Relaxed point defects in Zr2OsAl3 (P63/mmc)

Each is one defect in a periodic cell, named by the atoms that it adds and removes. Nearby atoms may have rearranged, and its site needn't be the most stable one. Unless it was free, the lattice is the bulk crystal's, which may come from another functional.

One Zr vacancy (Al24Os8Zr15), relaxed in r2SCAN:
47
Lattice="-5.2702 0 8.5209 -5.2702 0 -8.5209 5.2702 -9.1283 0" pbc="T T T"
Al -1.321 -8.417 -6.394
Al -2.675 -6.071 -6.399
Al -3.96 -3.802 -6.362
Al -5.27 -1.531 -6.356
Zr 0 -6.101 -4.788
Zr -2.628 -1.516 -4.735
Os -2.626 -4.562 -4.283
Os -5.27 -0.003 -4.254
Zr -2.631 -7.592 -3.795
Zr -5.27 -3.06 -3.757
Al -1.322 -5.338 -2.173
Al 1.322 -5.338 -2.173
Al -2.645 -3.053 -2.153
Al -1.318 -0.751 -2.154
Al 0 -7.616 -2.133
Al -3.937 -5.321 -2.127
Al -6.577 -0.755 -2.111
Al -3.964 -0.755 -2.111
Zr -2.771 -7.53 -0.454
Zr 2.771 -7.53 -0.454
Zr -5.27 -3.206 -0.454
Zr 0 -3.052 -0.5
Os 0 -9.113 0.005
Os -2.525 -4.519 -0.014
Os 2.525 -4.519 -0.014
Os 0 -0.114 -0.009
Zr 0 -6.127 0.477
Zr -7.886 -1.502 0.475
Zr -2.655 -1.502 0.475
Al -3.949 -8.417 2.127
Al -1.316 -8.373 2.125
Al 1.316 -8.373 2.125
Al -2.596 -6.071 2.122
Al -6.627 -3.781 2.104
Al -3.914 -3.781 2.104
Al -5.27 -1.519 2.106
Al -1.31 -3.802 2.159
Zr 0 -6.1 3.801
Zr -2.642 -1.516 3.786
Os -2.644 -4.562 4.238
Os -5.27 -0.012 4.248
Zr -2.639 -7.592 4.726
Zr -5.27 -3.067 4.698
Al 0 -7.624 6.394
Al -1.333 -5.321 6.394
Al -2.625 -3.053 6.368
Al -3.952 -0.751 6.367

One Os vacancy (Al24Os7Zr16, net moment 2.8 μB), relaxed in r2SCAN:
47
Lattice="-5.2702 0 8.5209 -5.2702 0 -8.5209 5.2702 -9.1283 0" pbc="T T T"
Al -1.322 -8.361 -6.419
Al -2.627 -6.081 -6.381
Al -3.944 -3.797 -6.399
Al -5.27 -1.52 -6.447
Zr 0 -6.113 -4.766
Zr -2.667 -1.51 -4.769
Os -2.664 -4.564 -4.26
Os -5.27 -0.019 -4.292
Zr -2.667 -7.618 -3.752
Zr -5.27 -3.051 -3.795
Al 0 -7.618 -2.157
Al -3.944 -5.332 -2.122
Al -1.321 -5.322 -2.147
Al 1.321 -5.322 -2.147
Al -2.627 -3.048 -2.139
Al -6.584 -0.751 -2.149
Al -3.957 -0.751 -2.149
Al -1.322 -0.767 -2.102
Zr -2.582 -7.584 -0.475
Zr 2.582 -7.584 -0.475
Zr 0 -3.096 -0.485
Zr -5.27 -3.038 -0.494
Os -2.635 -4.564 0
Os 2.635 -4.564 0
Os -5.27 0 0
Zr 0 -6.09 0.494
Zr -5.27 -6.032 0.485
Zr -7.852 -1.544 0.475
Zr -2.688 -1.544 0.475
Al -3.948 -8.361 2.102
Al -1.314 -8.378 2.149
Al 1.314 -8.378 2.149
Al -2.643 -6.081 2.139
Al -6.592 -3.807 2.147
Al -3.949 -3.807 2.147
Al -1.326 -3.797 2.122
Al -5.27 -1.511 2.157
Zr 0 -6.078 3.795
Zr -2.603 -1.51 3.752
Os 0 -9.109 4.292
Os -2.606 -4.564 4.26
Zr -2.603 -7.618 4.769
Zr -5.27 -3.015 4.766
Al 0 -7.608 6.447
Al -1.326 -5.332 6.399
Al -2.643 -3.048 6.381
Al -3.948 -0.767 6.419

One Al vacancy (Al23Os8Zr16, net moment 1.8 μB), relaxed in r2SCAN:
47
Lattice="-5.2702 0 8.5209 -5.2702 0 -8.5209 5.2702 -9.1283 0" pbc="T T T"
Os -2.635 -4.561 -8.517
Al -1.308 -8.378 -6.391
Al -2.635 -6.083 -6.391
Al -3.956 -3.814 -6.391
Al -5.276 -1.526 -6.391
Zr -0.024 -6.092 -4.719
Zr -2.635 -1.503 -4.731
Os -2.635 -4.561 -4.264
Os -5.275 -0.002 -4.261
Zr -2.635 -7.62 -3.794
Zr -5.274 -3.046 -3.803
Al 0 -7.618 -2.13
Al -3.948 -5.323 -2.135
Al -1.322 -5.323 -2.135
Al 1.322 -5.323 -2.126
Al -2.635 -3.05 -2.138
Al -6.581 -0.756 -2.125
Al -3.959 -0.756 -2.135
Al -1.311 -0.756 -2.135
Zr 2.635 -7.62 -0.467
Zr -5.266 -3.046 -0.457
Zr -0.004 -3.046 -0.457
Zr -2.635 -7.548 -0.43
Os -2.635 -4.548 -0.044
Os -5.265 -0.002 0
Os -0.005 -0.002 0
Zr -5.294 -6.092 0.459
Zr 0.024 -6.092 0.459
Zr -7.905 -1.503 0.47
Zr -2.635 -1.536 0.48
Al 1.308 -8.378 2.13
Al -3.951 -8.313 2.13
Al -1.319 -8.313 2.13
Al -3.914 -3.996 2.13
Al -1.356 -3.996 2.13
Al -6.585 -3.814 2.13
Al -5.264 -1.526 2.13
Zr 0.024 -6.092 3.802
Zr -2.635 -1.536 3.781
Os -2.635 -4.548 4.304
Os -5.265 -0.002 4.26
Zr -2.635 -7.548 4.691
Zr -5.266 -3.046 4.718
Al 0 -7.618 6.391
Al -1.322 -5.323 6.395
Al -2.635 -3.05 6.399
Al -3.959 -0.756 6.396
